Relaxed structures from a DFT study of N on P's site next to a vacancy of In in InP (F-43m)

They can include metastable forms and reference structures, such as a clean host or a free molecule. Learned potentials proposed many of the starting structures, and made any amorphous part.

A periodic cell (In127NP127, charge -2, net moment 1 μB), relaxed in HSE06:
255
Lattice="-11.8042 11.8042 11.8042 11.8042 -11.8042 11.8042 11.8042 11.8042 -11.8042" pbc="T T T"
P 13.273 10.329 -10.328
P 13.276 7.381 -7.375
P 10.297 10.298 -7.368
P 7.383 13.282 -7.379
In 8.782 8.786 -5.932
In 11.783 11.784 -5.901
P 13.279 4.431 -4.429
P 10.315 7.375 -4.436
P 7.368 10.314 -4.441
P 4.428 13.277 -4.431
P 10.327 13.276 -4.422
In 11.805 2.951 -2.951
In 8.836 5.884 -2.974
In 5.891 8.791 -3.014
In 11.792 8.851 -2.961
In 8.845 11.789 -2.961
In 5.904 14.752 -2.953
In 14.753 5.906 -2.95
P 7.381 1.472 -1.47
P 13.283 1.48 -1.478
P 4.428 4.425 -1.498
P 10.327 4.43 -1.478
P 16.232 4.428 -1.476
P 7.375 7.37 -1.487
P 13.278 7.386 -1.476
P 4.435 10.296 -1.509
P 10.328 10.329 -1.477
P 7.378 13.274 -1.479
P 4.425 16.23 -1.476
In 14.759 2.947 0.004
In 2.957 2.958 -0.015
In 8.855 2.951 -0.001
In 5.894 5.896 -0.015
In 11.802 5.905 -0.002
In 2.951 8.852 -0.01
In 8.847 8.851 -0.01
In 5.902 11.784 -0.02
In 2.948 14.753 0.001
P 19.175 -1.486 1.485
P -1.475 1.473 1.476
P 4.423 1.478 1.474
P 10.331 1.476 1.475
P 16.233 1.469 1.475
P 1.476 4.427 1.472
P 7.375 4.43 1.474
P 13.279 4.428 1.476
P 4.426 7.377 1.472
P 10.328 7.384 1.476
P 1.473 10.33 1.469
P 7.38 10.328 1.476
P 4.429 13.269 1.465
P 1.471 16.23 1.477
In 20.65 -0.015 2.947
In 17.71 2.947 2.944
In -2.95 5.903 2.95
In 11.807 8.868 2.95
In 2.95 11.803 2.95
In 8.868 11.811 2.947
In 5.907 14.752 2.944
In -0.015 20.653 2.949
In 5.901 -2.948 2.954
In 2.946 0.002 2.952
In 8.848 0.005 2.951
In 14.751 -0.017 2.953
In 0.001 2.949 2.951
In 5.897 2.955 2.952
In 11.801 2.952 2.954
In 2.95 5.903 2.952
In 8.85 5.907 2.952
In 14.754 5.906 2.953
In -0.001 8.854 2.952
In 5.904 8.852 2.951
In -2.972 11.824 2.971
In -0.016 14.759 2.957
In 2.947 17.707 2.953
P 7.377 -4.426 4.427
P 4.425 -1.471 4.431
P 10.328 -1.474 4.42
P 16.258 -1.483 4.396
P 1.465 1.468 4.434
P 7.373 1.48 4.431
P 13.279 1.477 4.427
P -1.473 4.428 4.428
P 4.424 4.428 4.434
P 10.324 4.428 4.431
P 16.232 4.425 4.426
P -4.426 7.38 4.425
P 1.475 7.378 4.43
P 7.385 7.387 4.434
P 13.276 7.381 4.43
P -1.478 10.331 4.424
P 4.425 10.326 4.428
P 10.359 10.359 4.437
P 1.473 13.279 4.425
P 7.376 13.275 4.425
P -1.494 16.228 4.428
P 4.428 16.23 4.426
P 13.181 -4.328 4.483
In 5.902 -5.897 5.908
In 8.857 -2.952 5.901
In 14.81 -2.957 5.884
In 2.945 -2.945 5.909
In 5.896 0.008 5.915
In 11.806 -0.004 5.901
In 17.702 -0.011 5.884
In -2.949 2.95 5.905
In 2.943 2.95 5.914
In 8.845 2.957 5.915
In 14.75 2.952 5.908
In -5.9 5.903 5.903
In 0.005 5.898 5.914
In 5.903 5.909 5.914
In 11.798 5.908 5.91
In -2.943 8.85 5.908
In 2.955 8.848 5.914
In 8.873 8.874 5.903
In -5.885 11.822 5.913
In 0.003 11.796 5.908
In 5.904 11.802 5.905
In -2.97 14.738 5.913
In 2.95 14.753 5.903
In -0.015 17.7 5.894
P 16.254 -4.516 7.289
P 4.429 -4.414 7.389
P 10.342 -4.438 7.363
P 1.477 -1.466 7.39
P 7.381 -1.471 7.383
P 13.291 -1.488 7.363
P 4.426 1.484 7.394
P 10.324 1.472 7.383
P -4.423 4.429 7.381
P 1.477 4.426 7.391
P 7.368 4.426 7.394
P 13.267 4.424 7.389
P -1.469 7.377 7.385
P 4.427 7.377 7.391
P 10.318 7.375 7.391
P 16.226 7.378 7.375
P -4.421 10.321 7.382
P 1.476 10.322 7.385
P 7.381 10.33 7.382
P -1.468 13.274 7.382
P 4.424 13.276 7.381
P -4.441 16.233 7.358
In 8.86 -5.902 8.848
In 14.753 -5.9 8.816
In 11.808 -2.954 8.843
In 14.756 -0.007 8.848
In 11.806 8.865 8.844
In 8.868 11.813 8.843
In -5.887 14.74 8.828
In 5.896 -2.926 8.875
In 2.941 0.025 8.884
In 8.838 0.015 8.873
In 0.001 2.945 8.875
In 5.871 2.981 8.897
In 11.779 2.957 8.876
In -2.935 5.895 8.867
In 2.95 5.903 8.892
In 8.828 5.911 8.884
In 14.751 5.904 8.855
In 0.02 8.833 8.881
In -5.902 8.852 8.854
In 5.908 8.852 8.874
In -2.946 11.798 8.857
In 2.957 11.789 8.866
In 5.905 14.754 8.851
P 10.361 -7.386 10.295
P 7.381 -4.423 10.327
P 13.285 -4.431 10.317
P 10.329 -1.475 10.323
P 7.362 1.491 10.349
P 13.276 1.472 10.327
P -1.461 4.434 10.345
P -4.43 7.374 10.327
P 13.271 7.379 10.329
P -7.382 10.33 10.326
P -1.472 10.325 10.331
P 4.419 10.315 10.344
P 10.328 10.329 10.328
P 7.383 13.279 10.325
P 4.434 -1.439 10.363
P 1.491 1.508 10.367
P 4.411 4.441 10.378
P 10.291 4.418 10.363
P 1.478 7.375 10.36
P 7.345 7.361 10.366
In 8.873 -8.852 11.784
In 5.904 -5.899 11.805
In 11.805 -5.902 11.794
In 2.949 -2.935 11.809
In 8.843 -2.936 11.809
In 0 0.016 11.801
In 11.789 0.01 11.809
In -2.934 2.945 11.801
In -5.898 5.898 11.808
In 11.788 5.904 11.809
In -2.946 8.843 11.803
In -8.857 8.855 11.803
In 8.837 8.853 11.801
In -5.902 11.802 11.803
In 0.01 11.8 11.802
In 5.908 11.787 11.801
In 5.869 0.079 11.876
In 8.773 2.984 11.876
In 2.863 3.068 11.925
In 0.095 5.814 11.881
In 5.785 5.989 11.924
In 3.038 8.76 11.879
P -1.474 7.357 13.249
P 1.496 10.328 13.248
P 7.389 -7.38 13.269
P 4.427 -4.422 13.281
P 10.328 -4.424 13.273
P 1.479 -1.461 13.285
P 7.369 -1.458 13.283
P -1.464 1.482 13.289
P 10.311 1.484 13.283
P -4.419 4.424 13.279
P -7.379 7.378 13.28
P 10.313 7.373 13.285
P -4.427 10.326 13.279
P 4.416 1.579 13.353
P 7.273 4.436 13.354
P 1.624 4.625 13.477
P 4.229 7.231 13.475
In 0.094 3.024 14.653
In 5.83 8.761 14.653
In -0.018 8.872 14.684
In 5.898 -2.936 14.762
In 2.952 0.043 14.756
In -2.934 5.906 14.757
In 8.809 5.9 14.756
In 5.725 3.127 14.994
P 4.429 -1.458 16.232
P 7.357 1.495 16.224
P 1.542 1.572 16.223
P -1.468 4.399 16.2
P 7.281 7.311 16.222
N 4.679 4.173 16.481
In 3.206 3.106 17.515
In 5.746 5.646 17.514
In 2.956 -2.937 17.699
In 0.067 0.071 17.676
In -2.94 2.956 17.689
In 0.006 5.847 17.688
P 1.565 4.403 19.094
P 1.478 -1.462 19.173
P -1.461 1.485 19.168
P 4.424 1.489 19.163
P -4.423 4.425 19.178
In 2.969 0.016 20.635
In 0.062 2.963 20.594
P 1.483 1.478 22.122
In 0.002 0.006 23.598

A periodic cell (In127NP127, charge -3), relaxed in r2SCAN:
255
Lattice="-11.8135 11.8135 11.8135 11.8135 -11.8135 11.8135 11.8135 11.8135 -11.8135" pbc="T T T"
P 13.281 10.339 -10.336
P 10.333 13.287 -10.334
P 13.284 7.385 -7.381
P 10.3 10.306 -7.373
In 8.778 8.791 -5.937
In 11.788 11.793 -5.907
In 8.853 14.76 -5.905
P 13.286 4.433 -4.428
P 10.318 7.381 -4.437
P 7.367 10.321 -4.443
P 10.331 13.286 -4.426
In 17.727 2.955 -2.957
In 8.835 5.887 -2.974
In 14.765 5.911 -2.951
In 5.873 8.792 -3.032
In 11.797 8.858 -2.962
In 8.844 11.796 -2.965
In 5.904 14.76 -2.956
In 2.949 17.722 -2.951
In 11.813 2.948 -2.945
P 7.384 1.475 -1.472
P 13.288 1.471 -1.469
P 4.429 4.431 -1.497
P 10.332 4.434 -1.478
P 16.243 4.43 -1.475
P 7.372 7.381 -1.492
P 13.287 7.392 -1.476
P 4.437 10.306 -1.51
P 10.333 10.339 -1.476
P 1.475 13.288 -1.476
P 7.384 13.286 -1.478
P 4.429 16.244 -1.475
In 5.912 -0.004 0.004
In 8.864 2.948 0.004
In 14.77 2.944 0.005
In 2.959 2.961 -0.016
In 5.898 5.901 -0.016
In 11.81 5.909 0.001
In 2.949 8.858 -0.015
In 8.847 8.858 -0.013
In 5.903 11.793 -0.022
In 2.949 14.766 0.002
P 7.389 -1.48 1.479
P 19.178 -1.494 1.493
P 4.426 1.479 1.476
P 10.34 1.471 1.479
P 16.242 1.467 1.48
P 1.475 4.431 1.474
P 7.381 4.433 1.476
P 13.288 4.43 1.479
P 4.429 7.385 1.474
P 10.334 7.392 1.477
P 1.473 10.339 1.471
P 7.387 10.341 1.479
P 4.434 13.282 1.468
P 1.47 16.245 1.48
In 20.657 -0.017 2.948
In 17.72 2.944 2.947
In 8.877 11.83 2.948
In 5.916 14.767 2.947
In 5.916 -2.955 2.96
In 2.949 0.001 2.955
In 8.875 -0.015 2.965
In 14.764 -0.04 2.955
In 11.815 2.944 2.96
In -0.002 2.952 2.952
In 5.906 2.954 2.957
In -2.955 5.909 2.952
In 2.952 5.908 2.955
In 8.859 5.911 2.955
In 14.765 5.909 2.956
In -0.003 8.863 2.955
In 5.908 8.862 2.953
In 11.816 8.879 2.953
In -2.979 11.839 2.977
In 2.951 11.815 2.953
In -0.019 14.774 2.963
In 2.951 17.722 2.956
In -0.019 20.671 2.953
P 7.393 -4.429 4.432
P 4.429 -1.474 4.433
P 10.356 -1.496 4.419
P 16.233 -1.514 4.423
P 1.464 1.468 4.437
P 7.385 1.475 4.431
P 13.289 1.467 4.432
P 19.19 1.47 4.434
P -1.479 4.43 4.433
P 4.428 4.432 4.437
P 10.334 4.431 4.433
P 16.242 4.427 4.433
P -4.432 7.387 4.43
P 1.475 7.385 4.434
P 7.392 7.396 4.437
P 13.288 7.389 4.433
P -1.481 10.341 4.43
P 4.429 10.339 4.433
P 10.368 10.374 4.441
P 1.472 13.292 4.43
P 7.39 13.297 4.433
P -1.5 16.244 4.433
P 4.433 16.245 4.433
In 14.669 -3.049 5.804
In 5.916 -5.897 5.911
In 2.949 -2.951 5.912
In 8.879 -2.949 5.913
In 5.904 0.007 5.918
In 11.809 -0.019 5.913
In 17.69 -0.033 5.881
In 14.757 2.944 5.911
In 2.943 2.953 5.919
In 8.853 2.956 5.918
In -5.907 5.907 5.91
In 0.001 5.903 5.92
In 5.907 5.917 5.919
In 11.811 5.911 5.912
In -2.949 8.86 5.916
In 2.957 8.859 5.92
In 8.88 8.886 5.907
In -5.897 11.843 5.92
In 0 11.809 5.916
In 5.913 11.82 5.908
In -2.983 14.757 5.921
In 2.953 14.767 5.91
In -0.019 17.715 5.903
P 16.23 -4.493 7.28
P 7.39 -7.383 7.381
P 4.434 -4.418 7.395
P 10.354 -4.442 7.368
P 1.475 -1.473 7.391
P 7.384 -1.471 7.391
P 13.302 -1.494 7.368
P 4.429 1.483 7.394
P 10.331 1.476 7.391
P 16.243 1.47 7.381
P -4.427 4.434 7.39
P 1.476 4.432 7.397
P 7.377 4.431 7.394
P 13.278 4.426 7.395
P -7.387 7.387 7.385
P -1.473 7.385 7.393
P 4.428 7.384 7.397
P 10.333 7.385 7.391
P -4.429 10.335 7.388
P 1.475 10.333 7.393
P 7.387 10.342 7.387
P -1.476 13.289 7.388
P 4.426 13.287 7.39
P -4.458 16.257 7.359
In 8.876 -5.897 8.848
In 14.765 -5.905 8.81
In 11.809 -2.949 8.842
In 14.757 -0.016 8.848
In -8.841 11.839 8.839
In 8.877 11.829 8.848
In -5.897 14.757 8.833
In 5.903 -2.928 8.884
In 2.944 0.017 8.882
In 8.844 0.016 8.881
In -0.005 2.951 8.882
In 5.876 2.984 8.898
In 11.787 2.957 8.884
In -2.937 5.9 8.88
In 2.951 5.909 8.904
In 8.843 5.916 8.882
In 0.021 8.839 8.895
In -5.901 8.86 8.868
In 5.909 8.864 8.882
In 11.815 8.877 8.851
In -2.946 11.806 8.871
In 2.96 11.797 8.88
P 10.368 -7.39 10.303
P 7.386 -4.428 10.338
P 13.293 -4.433 10.321
P 10.333 -1.473 10.338
P -4.424 7.386 10.345
P 13.281 7.386 10.338
P -7.388 10.341 10.336
P -1.472 10.332 10.345
P 10.335 10.34 10.337
P 7.387 13.29 10.335
P 4.437 -1.439 10.372
P 1.488 1.496 10.359
P 7.366 1.494 10.356
P -1.458 4.444 10.36
P 4.419 4.441 10.379
P 10.299 4.423 10.372
P 1.479 7.381 10.373
P 7.364 7.372 10.359
P 4.416 10.318 10.36
In 11.815 -11.801 11.8
In 8.88 -8.856 11.792
In 5.907 -5.903 11.815
In 11.816 -5.903 11.798
In 2.949 -2.935 11.819
In 8.847 -2.936 11.819
In -0.004 0.021 11.813
In 11.796 0.012 11.819
In -2.935 2.95 11.813
In -5.898 5.903 11.819
In 11.795 5.911 11.819
In -2.923 8.84 11.838
In -8.862 8.863 11.814
In 8.839 8.864 11.813
In 0.02 11.783 11.838
In 5.91 11.795 11.813
In 5.873 0.082 11.886
In 8.778 2.987 11.886
In 2.855 3.06 11.913
In 0.096 5.828 11.913
In 5.8 6.005 11.913
In 3.032 8.764 11.913
P 7.391 -7.387 13.282
P 4.428 -4.424 13.293
P 10.334 -4.427 13.285
P 1.479 -1.457 13.297
P 7.372 -1.458 13.297
P -1.459 1.496 13.306
P 10.317 1.487 13.297
P -4.42 4.432 13.293
P -7.383 7.385 13.292
P -1.444 7.381 13.296
P 10.317 7.381 13.297
P 1.479 10.304 13.296
P 4.417 1.583 13.357
P 7.277 4.444 13.357
P 1.654 4.621 13.473
P 4.239 7.206 13.473
In 0.095 3.059 14.673
In 5.801 8.765 14.673
In 5.899 -2.935 14.776
In 2.952 0.053 14.769
In -2.913 5.909 14.768
In 8.807 5.908 14.77
In 0.096 8.764 14.848
In 5.717 3.143 14.998
P 1.654 7.206 16.057
P 4.429 -1.454 16.246
P 7.355 1.505 16.234
P 1.54 1.583 16.234
P -1.439 4.44 16.237
P 7.277 7.32 16.234
N 4.674 4.186 16.491
In 3.181 3.143 17.534
In 5.717 5.679 17.534
In 0.095 6.004 17.617
In 2.959 -2.934 17.716
In 0.069 0.082 17.69
In -2.92 2.984 17.694
P 1.54 4.443 19.094
P 1.479 -1.458 19.19
P -1.461 1.493 19.184
P 4.416 1.504 19.173
In 0.068 2.987 20.595
P 1.479 1.488 22.135

A periodic cell (In127NP127, charge -3), relaxed in HSE06:
255
Lattice="-11.8042 11.8042 11.8042 11.8042 -11.8042 11.8042 11.8042 11.8042 -11.8042" pbc="T T T"
P 10.33 10.333 -7.378
P 7.384 13.279 -7.379
In 17.705 5.901 -5.902
In 8.853 8.855 -5.905
In 5.904 11.804 -5.903
P 7.377 4.426 -4.425
P 4.426 7.377 -4.422
P 10.329 7.378 -4.426
P 7.387 10.338 -4.422
P 4.425 13.279 -4.426
In 14.754 5.903 -2.951
In 11.809 8.861 -2.952
In 8.876 11.826 -2.954
In 5.896 2.954 -2.941
In 11.797 2.953 -2.944
In 2.949 5.893 -2.941
In 8.849 5.907 -2.941
In 5.91 8.854 -2.941
In 2.951 11.798 -2.943
In 5.904 14.754 -2.949
P 7.377 1.481 -1.469
P 13.275 1.48 -1.472
P 4.426 4.427 -1.465
P 10.322 4.426 -1.469
P 16.232 4.424 -1.476
P 1.48 7.378 -1.467
P 7.376 7.377 -1.465
P 13.276 7.376 -1.473
P 4.425 10.323 -1.467
P 10.332 10.334 -1.474
P 1.473 13.275 -1.47
P 7.377 13.278 -1.471
P 4.421 16.22 -1.466
In 5.892 0.016 0.016
In 11.794 0.009 0.009
In 2.945 2.948 0.019
In 20.653 2.936 -0.011
In 8.83 2.973 0.031
In 14.747 2.953 0.006
In 0.014 5.894 0.018
In 5.902 5.901 0.041
In 11.787 5.911 0.016
In 2.979 8.824 0.035
In 8.856 8.858 0.019
In 0.014 11.789 0.019
In 5.909 11.789 0.018
In 2.953 14.731 0.022
In 5.902 17.703 0
In 2.942 20.656 -0.006
P 7.377 -1.469 1.481
P 13.275 -1.472 1.48
P 4.437 1.492 1.493
P 10.321 1.482 1.482
P 16.232 1.473 1.473
P 22.132 1.473 1.473
P 1.491 4.439 1.493
P 7.373 4.43 1.508
P 13.272 4.426 1.481
P -1.441 7.385 1.508
P 4.435 7.368 1.514
P 10.311 7.366 1.493
P 1.49 10.313 1.493
P 7.364 10.312 1.493
P 4.418 13.244 1.508
P -1.474 13.277 1.475
P 1.47 16.23 1.474
P 7.378 16.223 1.474
P 1.469 22.134 1.471
In 2.945 0.019 2.948
In 20.653 -0.011 2.936
In 0.019 2.948 2.948
In 17.706 2.95 2.95
In 11.784 8.858 2.948
In 8.855 11.784 2.948
In -0.023 20.655 2.927
In 5.896 -2.941 2.954
In 11.797 -2.944 2.953
In 8.83 0.031 2.973
In 14.747 0.006 2.953
In 5.822 3.043 3.043
In 11.772 2.973 2.973
In 3.053 5.807 3.046
In -2.934 5.899 2.955
In 14.744 5.907 2.954
In 8.76 5.981 3.043
In 0.08 8.82 3.021
In 5.997 8.751 3.046
In 2.983 11.724 3.021
In -2.937 11.793 2.955
In 0.01 14.74 2.955
In 5.904 14.738 2.955
In 2.948 17.703 2.95
P 7.377 -4.425 4.427
P 4.426 -1.465 4.427
P 10.322 -1.469 4.427
P 16.232 -1.476 4.424
P 1.491 1.493 4.439
P 7.373 1.508 4.43
P 13.272 1.481 4.427
P -1.458 4.43 4.431
P 10.295 4.43 4.43
P 16.228 4.426 4.426
P -4.423 7.378 4.427
P 13.268 7.377 4.427
P -1.459 10.319 4.431
P 10.31 10.312 4.439
P 1.484 13.262 4.431
P 7.373 13.261 4.431
P -1.475 16.229 4.419
P 4.425 16.226 4.427
P 1.465 19.186 4.416
P 1.58 7.367 4.493
P 4.436 10.224 4.493
P 4.609 4.596 4.596
P 7.207 7.194 4.596
In 3.053 3.046 5.807
In 8.757 8.751 5.807
In 17.705 -5.902 5.901
In 14.754 -2.951 5.903
In 2.949 -2.941 5.893
In 8.849 -2.941 5.907
In 0.014 0.018 5.894
In 5.902 0.041 5.901
In 11.787 0.016 5.911
In -2.934 2.955 5.899
In 14.744 2.954 5.907
In -5.902 5.902 5.902
In 0.052 5.903 5.903
In 11.762 5.901 5.901
In -2.934 8.846 5.909
In 14.744 8.854 5.893
In 0.021 11.782 5.923
In 5.901 11.752 5.903
In 11.785 11.789 5.894
In 2.957 14.738 5.909
In 8.848 14.738 5.899
In -2.951 14.754 5.901
In -0.001 17.705 5.899
In 8.76 3.043 5.981
In 3.134 8.67 6.138
P 7.207 4.596 7.194
P 4.426 -4.422 7.377
P 10.329 -4.426 7.379
P 1.48 -1.467 7.378
P 7.376 -1.465 7.378
P 13.276 -1.473 7.376
P -1.441 1.508 7.385
P 4.435 1.513 7.368
P 10.311 1.492 7.367
P -4.423 4.427 7.378
P 13.268 4.427 7.378
P 1.58 4.493 7.367
P -1.455 7.378 7.379
P 10.29 7.368 7.368
P 16.225 7.377 7.377
P 7.311 10.224 7.367
P -4.425 10.328 7.375
P 1.496 10.307 7.369
P 13.271 10.323 7.378
P 10.295 13.244 7.385
P -7.379 13.279 7.378
P -1.474 13.277 7.375
P 4.425 13.258 7.378
P 1.475 16.228 7.375
P 7.376 16.226 7.378
N 4.159 7.644 7.644
In 3.134 6.138 8.67
In 5.666 8.67 8.67
In 2.979 0.034 8.824
In 0.079 3.021 8.821
In 5.996 3.046 8.751
In 8.757 5.807 8.751
In -2.934 5.909 8.847
In 11.769 8.824 8.824
In 8.782 11.724 8.821
In 5.894 14.738 8.847
In 8.853 -5.905 8.855
In 11.809 -2.952 8.861
In 5.91 -2.941 8.855
In 8.856 0.019 8.858
In 11.784 2.948 8.858
In 14.744 5.893 8.854
In -5.904 8.853 8.854
In 0.025 8.866 8.866
In -2.954 11.81 8.86
In 2.937 11.778 8.866
P 4.436 4.493 10.224
P 7.311 7.367 10.224
P 10.33 -7.378 10.333
P 7.388 -4.422 10.338
P 4.425 -1.467 10.323
P 10.332 -1.474 10.334
P 1.49 1.493 10.313
P 7.364 1.493 10.312
P -1.459 4.431 10.319
P 10.31 4.439 10.312
P -4.425 7.375 10.328
P 1.496 7.368 10.307
P 13.27 7.378 10.323
P -7.377 10.331 10.331
P -1.481 10.333 10.333
P 4.435 10.307 10.307
P 10.31 10.313 10.313
P 7.373 13.262 10.319
In 2.983 3.021 11.724
In 8.782 8.821 11.724
In 5.904 -5.903 11.804
In 8.876 -2.954 11.826
In 2.951 -2.943 11.798
In 0.014 0.019 11.789
In 5.909 0.018 11.789
In 8.855 2.948 11.784
In -2.937 2.955 11.793
In 0.021 5.923 11.782
In 5.901 5.903 11.752
In 11.785 5.894 11.789
In -2.954 8.86 11.81
In 2.937 8.866 11.778
In 5.88 11.782 11.782
In 11.784 11.789 11.789
P 4.418 1.508 13.244
P 10.295 7.385 13.244
P 7.384 -7.379 13.279
P 4.425 -4.426 13.279
P 1.473 -1.47 13.275
P 7.377 -1.471 13.278
P -1.474 1.475 13.277
P 1.484 4.431 13.262
P 7.373 4.43 13.261
P -7.38 7.378 13.279
P -1.474 7.375 13.278
P 4.425 7.378 13.258
P 7.373 10.319 13.262
In 2.953 0.022 14.731
In 0.01 2.955 14.74
In 5.904 2.955 14.738
In 2.957 5.909 14.738
In 8.848 5.899 14.738
In 5.894 8.847 14.738
In 5.904 -2.949 14.754
In -2.951 5.901 14.754
P 4.421 -1.466 16.22
P 1.47 1.474 16.23
P 7.378 1.474 16.223
P -1.475 4.419 16.229
P 4.425 4.427 16.226
P 1.475 7.375 16.228
P 7.376 7.378 16.226
In 5.902 0 17.703
In 2.948 2.95 17.703
In -0.001 5.899 17.705
P 1.465 4.416 19.187
In 2.942 -0.006 20.656
In -0.023 2.927 20.655
P 1.469 1.471 22.134
